Relaxed surfaces of Ti2Co5GaB2 (P4/mbm)

Miller indices refer to the conventional cell with roughly a = 8.4 Å, c = 3.0 Å. A slab's termination, or an adsorbate's site, needn't be the most stable one. Unless it was free, the lattice is the bulk crystal's, which may come from another functional.

A (100) slab (8 B, 20 Co, 4 Ga and 8 Ti atoms, net moment 7.3 μB), relaxed in r2SCAN with the first 18 atoms held:
40
Lattice="2.9134 0 0 0 8.4667 0 0 0 31.1718" pbc="T T F"
Co 1.457 0.593 11.963
Co 1.457 4.827 12.466
Ti 0 6.981 12.846
B 0 1.024 13.308
Co 1.457 2.368 13.738
Co 1.457 0 14.331
Ga 0 4.233 14.331
Co 1.457 6.099 14.925
B 0 7.443 15.355
Ti 0 1.485 15.817
Co 1.457 3.64 16.197
Co 1.457 7.873 16.699
Ti 0 5.719 17.079
B 0 3.21 17.541
Co 1.457 1.865 17.971
Ga 0 0 18.565
Co 1.457 4.233 18.565
Co 1.457 6.601 19.158
Ti 0 1.318 7.536
Co 1.457 3.551 7.675
Co 1.457 7.89 8.268
Ti 0 5.809 8.584
B 0 3.242 8.989
Co 1.457 1.882 9.563
Co 1.457 4.275 10.069
Ga 0 8.46 10.096
Co 1.457 6.606 10.724
B 0 5.261 11.109
Ti 0 2.765 11.562
B 0 5.254 19.602
Ti 0 2.75 20.104
Co 1.457 0.559 20.441
Co 1.457 4.84 20.927
Ti 0 7.005 21.314
B 0 1.039 21.828
Co 1.457 2.403 22.116
Co 1.457 0.025 22.897
Ga 0 4.198 22.855
Co 1.457 6.077 23.329
B 0 7.319 23.605

A (310) slab (16 B, 40 Co, 8 Ga and 16 Ti atoms, net moment 18 μB), relaxed in r2SCAN with the first 33 atoms held:
80
Lattice="2.9134 0 0 0 26.7739 0 0 0 25.8139" pbc="T T F"
Co 1.457 14.969 10.861
Co 1.457 22.572 10.918
Co 1.457 8.059 11.293
B 0 18.698 11.322
Ti 0 10.31 11.474
Ti 0 5.895 11.614
Ga 0 0 12.014
Co 1.457 1.957 11.987
B 0 3.369 11.97
Ga 0 13.387 12.014
Co 1.457 24.817 12.04
B 0 23.405 12.057
Ti 0 20.879 12.413
Ti 0 16.464 12.554
B 0 8.076 12.705
Co 1.457 18.715 12.734
Co 1.457 4.202 13.109
Co 1.457 11.805 13.166
Co 1.457 9.371 13.352
Co 1.457 22.758 13.352
Co 1.457 6.937 13.538
Co 1.457 14.54 13.595
Co 1.457 0.027 13.971
B 0 10.666 14
Ti 0 2.278 14.151
Ti 0 24.637 14.292
B 0 22.11 14.647
Ga 0 5.355 14.691
B 0 15.373 14.735
Co 1.457 16.785 14.718
Ga 0 18.742 14.691
Co 1.457 20.699 14.664
Ti 0 12.847 15.09
B 0 24.164 7.613
Co 1.457 25.5 7.87
Co 1.457 1.286 7.975
Co 1.457 12.136 7.978
Co 1.457 23.083 8.29
Co 1.457 3.687 8.367
B 0 0.052 8.542
Co 1.457 16.135 8.577
Ti 0 18.242 8.882
Ti 0 13.823 9.008
B 0 11.415 9.184
Ga 0 21.356 9.21
B 0 4.696 9.273
Ga 0 8.042 9.296
Co 1.457 10.015 9.407
Co 1.457 6.089 9.474
Ti 0 2.148 9.748
Ti 0 24.584 9.87
B 0 16.066 9.959
Co 1.457 26.72 10.065
Co 1.457 19.824 10.447
Co 1.457 12.264 10.462
Co 1.457 4.026 10.708
Co 1.457 17.412 10.669
Ti 0 8.474 15.238
B 0 0.032 15.37
Co 1.457 10.656 15.402
Co 1.457 3.78 15.84
Co 1.457 22.884 15.843
Co 1.457 1.33 16.042
Co 1.457 14.767 16.018
Co 1.457 25.693 16.296
Co 1.457 6.404 16.426
Co 1.457 18.836 16.634
B 0 2.638 16.696
Ti 0 20.804 16.726
Ti 0 16.65 16.947
Co 1.457 12.675 17.242
B 0 7.322 17.266
Ga 0 24.075 17.347
Co 1.457 8.685 17.39
Ga 0 10.706 17.414
B 0 14.083 17.447
Ti 0 4.764 17.668
Ti 0 0.491 17.837
Co 1.457 2.664 18.082
Co 1.457 15.081 18.397
